Relaxed structures from a DFT study of CH3NC adsorbed on Ru/Si-terminated CsCl-type RuSi(110)

They can include metastable forms and reference structures, such as a clean host or a free molecule. Learned potentials proposed many of the starting structures, and made any amorphous part.

A slab (C2H3NRu32Si32), relaxed in rev-vdW-DF2 with the first 32 atoms held:
70
Lattice="10.1525 0 0 -3.3842 9.5719 0 0 0 25" pbc="T T F"
Ru 0.846 1.196 6
Si 3.384 1.196 6
Ru 5.922 1.196 6
Si 8.46 1.196 6
Si 0 3.59 6
Ru 2.538 3.59 6
Si 5.076 3.59 6
Ru 7.614 3.59 6
Ru -0.846 5.982 6
Si 1.692 5.982 6
Ru 4.23 5.982 6
Si 6.768 5.982 6
Si -1.692 8.375 6
Ru 0.846 8.375 6
Si 3.384 8.375 6
Ru 5.922 8.375 6
Si 0 0 8.072
Ru 2.538 0 8.072
Si 5.076 0 8.072
Ru 7.614 0 8.072
Ru -0.846 2.393 8.072
Si 1.692 2.393 8.072
Ru 4.23 2.393 8.072
Si 6.768 2.393 8.072
Si -1.692 4.786 8.072
Ru 0.846 4.786 8.072
Si 3.384 4.786 8.072
Ru 5.922 4.786 8.072
Ru -2.538 7.179 8.072
Si 0 7.179 8.072
Ru 2.538 7.179 8.072
Si 5.076 7.179 8.072
Ru 0.796 1.232 10.131
Ru 5.92 1.204 10.094
Ru 2.541 3.582 10.095
Ru 7.664 3.554 10.131
Ru -0.854 5.982 10.095
Ru 4.231 5.982 10.082
Ru 0.845 8.377 10.082
Ru 5.93 8.376 10.095
Si 3.388 1.197 10.184
Si 8.443 1.171 10.181
Si 0.018 3.615 10.181
Si 5.073 3.59 10.184
Si 1.695 5.987 10.175
Si 6.767 5.986 10.184
Si -1.691 8.372 10.184
Si 3.381 8.371 10.175
Ru 2.538 0 12.114
Ru 4.231 2.393 12.139
Ru 0.858 4.803 12.121
Ru 5.922 4.786 12.114
Ru -2.538 7.179 12.139
Ru 2.538 7.179 12.116
Ru 4.219 9.555 12.12
Si 1.711 2.393 12.24
Si 6.75 2.393 12.24
Si -1.698 4.804 12.239
Si -3.378 9.555 12.241
Ru -0.846 2.394 12.302
Si 3.396 4.796 12.287
Si 0.006 7.194 12.286
Si 5.071 7.164 12.287
Si 1.68 9.562 12.286
C -0.849 2.405 14.24
N -0.852 2.416 15.417
C -0.863 2.449 16.826
H -0.455 1.511 17.229
H 8.261 2.577 17.192
H -0.25 3.288 17.186

A slab (C2H3NRu32Si32), relaxed in rev-vdW-DF2 with the first 32 atoms held:
70
Lattice="10.1525 0 0 -3.3842 9.5719 0 0 0 25" pbc="T T F"
Ru 0.846 1.196 6
Si 3.384 1.196 6
Ru 5.922 1.196 6
Si 8.46 1.196 6
Si 0 3.59 6
Ru 2.538 3.59 6
Si 5.076 3.59 6
Ru 7.614 3.59 6
Ru -0.846 5.982 6
Si 1.692 5.982 6
Ru 4.23 5.982 6
Si 6.768 5.982 6
Si -1.692 8.375 6
Ru 0.846 8.375 6
Si 3.384 8.375 6
Ru 5.922 8.375 6
Si 0 0 8.072
Ru 2.538 0 8.072
Si 5.076 0 8.072
Ru 7.614 0 8.072
Ru -0.846 2.393 8.072
Si 1.692 2.393 8.072
Ru 4.23 2.393 8.072
Si 6.768 2.393 8.072
Si -1.692 4.786 8.072
Ru 0.846 4.786 8.072
Si 3.384 4.786 8.072
Ru 5.922 4.786 8.072
Ru -2.538 7.179 8.072
Si 0 7.179 8.072
Ru 2.538 7.179 8.072
Si 5.076 7.179 8.072
Ru 0.854 1.197 10.095
Ru 5.921 1.197 10.082
Ru 2.488 3.625 10.131
Ru 7.612 3.597 10.094
Ru -0.796 5.947 10.131
Ru 4.233 5.975 10.095
Ru 0.838 8.375 10.094
Ru 5.924 8.374 10.082
Si 3.385 1.193 10.184
Si 8.457 1.192 10.175
Si -0.018 3.564 10.181
Si 5.08 3.59 10.184
Si 1.71 6.008 10.181
Si 6.765 5.982 10.184
Si -1.693 8.379 10.184
Si 3.387 8.38 10.175
Ru 2.538 0 12.139
Ru 7.614 0 12.116
Ru 4.231 2.393 12.114
Ru 9.295 2.376 12.12
Ru 5.922 4.786 12.139
Ru -2.539 7.179 12.114
Ru 2.55 7.196 12.12
Si 1.698 2.376 12.241
Si 3.402 4.786 12.241
Si 8.442 4.786 12.24
Si -0.006 7.197 12.24
Si 5.082 0.015 12.286
Si 6.756 2.383 12.286
Ru 0.846 4.786 12.302
Si 5.088 7.189 12.287
Si 6.763 9.557 12.287
C 0.84 4.791 14.24
N 0.836 4.795 15.417
C 0.826 4.805 16.826
H 0.518 3.82 17.207
H 1.832 5.035 17.208
H 0.122 5.566 17.193

A slab (C2H3NRu32Si32), relaxed in rev-vdW-DF2 with the first 32 atoms held:
70
Lattice="10.1525 0 0 -3.3842 9.5719 0 0 0 25" pbc="T T F"
Ru 0.846 1.196 6
Si 3.384 1.196 6
Ru 5.922 1.196 6
Si 8.46 1.196 6
Si 0 3.59 6
Ru 2.538 3.59 6
Si 5.076 3.59 6
Ru 7.614 3.59 6
Ru -0.846 5.982 6
Si 1.692 5.982 6
Ru 4.23 5.982 6
Si 6.768 5.982 6
Si -1.692 8.375 6
Ru 0.846 8.375 6
Si 3.384 8.375 6
Ru 5.922 8.375 6
Si 0 0 8.072
Ru 2.538 0 8.072
Si 5.076 0 8.072
Ru 7.614 0 8.072
Ru -0.846 2.393 8.072
Si 1.692 2.393 8.072
Ru 4.23 2.393 8.072
Si 6.768 2.393 8.072
Si -1.692 4.786 8.072
Ru 0.846 4.786 8.072
Si 3.384 4.786 8.072
Ru 5.922 4.786 8.072
Ru -2.538 7.179 8.072
Si 0 7.179 8.072
Ru 2.538 7.179 8.072
Si 5.076 7.179 8.072
Ru 0.844 1.204 10.095
Ru 5.873 1.232 10.131
Ru 2.588 3.554 10.131
Ru 7.617 3.582 10.095
Ru -0.845 5.981 10.082
Ru 4.223 5.982 10.095
Ru 0.854 8.376 10.095
Ru 5.921 8.376 10.082
Si 3.366 1.171 10.181
Si 8.464 1.196 10.184
Si -0.003 3.589 10.184
Si 5.094 3.615 10.181
Si 1.691 5.986 10.184
Si 6.771 5.987 10.175
Si -1.695 8.371 10.175
Si 3.385 8.372 10.184
Ru 7.615 0 12.114
Ru -0.846 2.393 12.139
Ru 0.846 4.786 12.114
Ru 5.934 4.803 12.121
Ru -2.538 7.179 12.116
Ru 2.538 7.179 12.139
Ru -0.858 9.555 12.12
Si 1.674 2.393 12.24
Si 6.787 2.393 12.24
Si 3.378 4.803 12.24
Si 1.698 9.554 12.24
Ru 4.23 2.393 12.302
Si -1.68 4.796 12.287
Si -0.006 7.164 12.287
Si 5.082 7.194 12.287
Si 6.756 9.562 12.287
C 4.233 2.39 14.24
N 4.236 2.389 15.417
C 4.234 2.385 16.826
H 4.96 1.649 17.202
H 3.234 2.124 17.201
H 4.508 3.381 17.205

A slab (C2H3NRu32Si32), relaxed in rev-vdW-DF2 with the first 32 atoms held:
70
Lattice="10.1525 0 0 -3.3842 9.5719 0 0 0 25" pbc="T T F"
Ru 0.846 1.196 6
Si 3.384 1.196 6
Ru 5.922 1.196 6
Si 8.46 1.196 6
Si 0 3.59 6
Ru 2.538 3.59 6
Si 5.076 3.59 6
Ru 7.614 3.59 6
Ru -0.846 5.982 6
Si 1.692 5.982 6
Ru 4.23 5.982 6
Si 6.768 5.982 6
Si -1.692 8.375 6
Ru 0.846 8.375 6
Si 3.384 8.375 6
Ru 5.922 8.375 6
Si 0 0 8.072
Ru 2.538 0 8.072
Si 5.076 0 8.072
Ru 7.614 0 8.072
Ru -0.846 2.393 8.072
Si 1.692 2.393 8.072
Ru 4.23 2.393 8.072
Si 6.768 2.393 8.072
Si -1.692 4.786 8.072
Ru 0.846 4.786 8.072
Si 3.384 4.786 8.072
Ru 5.922 4.786 8.072
Ru -2.538 7.179 8.072
Si 0 7.179 8.072
Ru 2.538 7.179 8.072
Si 5.076 7.179 8.072
Ru 0.796 1.232 10.131
Ru 5.92 1.204 10.094
Ru 2.54 3.582 10.095
Ru 7.664 3.554 10.131
Ru -0.854 5.982 10.095
Ru 4.231 5.981 10.082
Ru 0.845 8.376 10.082
Ru 5.93 8.376 10.095
Si 3.388 1.197 10.184
Si 8.443 1.171 10.181
Si 0.018 3.615 10.181
Si 5.073 3.589 10.184
Si 1.695 5.987 10.175
Si 6.767 5.986 10.184
Si -1.691 8.372 10.184
Si 3.381 8.371 10.175
Ru 2.539 0 12.114
Ru 4.23 2.393 12.139
Ru 0.858 4.803 12.121
Ru 5.922 4.786 12.114
Ru -2.538 7.179 12.139
Ru 2.538 7.179 12.116
Ru 4.218 9.555 12.12
Si 1.71 2.393 12.241
Si 6.75 2.393 12.239
Si -1.698 4.804 12.239
Si -3.378 9.555 12.241
Ru -0.846 2.392 12.302
Si 3.396 4.796 12.287
Si 0.006 7.194 12.287
Si 5.071 7.164 12.287
Si 1.68 9.561 12.286
C 9.295 2.4 14.24
N 9.285 2.404 15.417
C 9.25 2.432 16.826
H 9.462 1.431 17.228
H 8.256 2.752 17.171
H -0.149 3.135 17.207

A slab (C2H3NRu32Si32), relaxed in rev-vdW-DF2 with the first 32 atoms held:
70
Lattice="10.1525 0 0 -3.3842 9.5719 0 0 0 25" pbc="T T F"
Ru 0.846 1.196 6
Si 3.384 1.196 6
Ru 5.922 1.196 6
Si 8.46 1.196 6
Si 0 3.59 6
Ru 2.538 3.59 6
Si 5.076 3.59 6
Ru 7.614 3.59 6
Ru -0.846 5.982 6
Si 1.692 5.982 6
Ru 4.23 5.982 6
Si 6.768 5.982 6
Si -1.692 8.375 6
Ru 0.846 8.375 6
Si 3.384 8.375 6
Ru 5.922 8.375 6
Si 0 0 8.072
Ru 2.538 0 8.072
Si 5.076 0 8.072
Ru 7.614 0 8.072
Ru -0.846 2.393 8.072
Si 1.692 2.393 8.072
Ru 4.23 2.393 8.072
Si 6.768 2.393 8.072
Si -1.692 4.786 8.072
Ru 0.846 4.786 8.072
Si 3.384 4.786 8.072
Ru 5.922 4.786 8.072
Ru -2.538 7.179 8.072
Si 0 7.179 8.072
Ru 2.538 7.179 8.072
Si 5.076 7.179 8.072
Si 3.401 1.214 10.147
Ru 5.907 1.198 10.079
Ru 2.537 3.576 10.083
Ru 7.591 3.598 10.083
Ru -0.866 5.984 10.097
Ru 4.233 5.987 10.087
Ru 0.85 8.358 10.088
Ru 5.949 8.371 10.146
Ru 0.847 1.171 10.159
Si 8.428 1.219 10.171
Si -0.005 3.599 10.164
Si 5.071 3.589 10.181
Si 1.704 5.973 10.181
Si 6.769 5.979 10.195
Si -1.678 8.378 10.18
Si 3.379 8.376 10.172
Ru 7.545 0.01 12.115
Ru 4.21 2.371 12.124
Ru 9.274 2.47 12.113
Ru 0.863 4.755 12.117
Ru 5.895 4.793 12.125
Ru 2.571 7.173 12.131
Si 6.756 2.402 12.249
Ru -2.419 7.134 12.197
Si 0.1 7.112 12.209
Si 5.097 7.19 12.225
Ru -0.751 9.488 12.168
Si 9.949 0.174 12.286
Si 1.679 2.362 12.256
Si -1.676 4.799 12.33
Si 3.375 4.767 12.26
Si 1.675 9.55 12.357
C -2.315 8.922 13.421
N -2.464 7.979 14.302
H -0.464 7.655 14.974
C -1.508 7.614 15.334
H -1.731 6.599 15.684
H -1.62 8.314 16.178
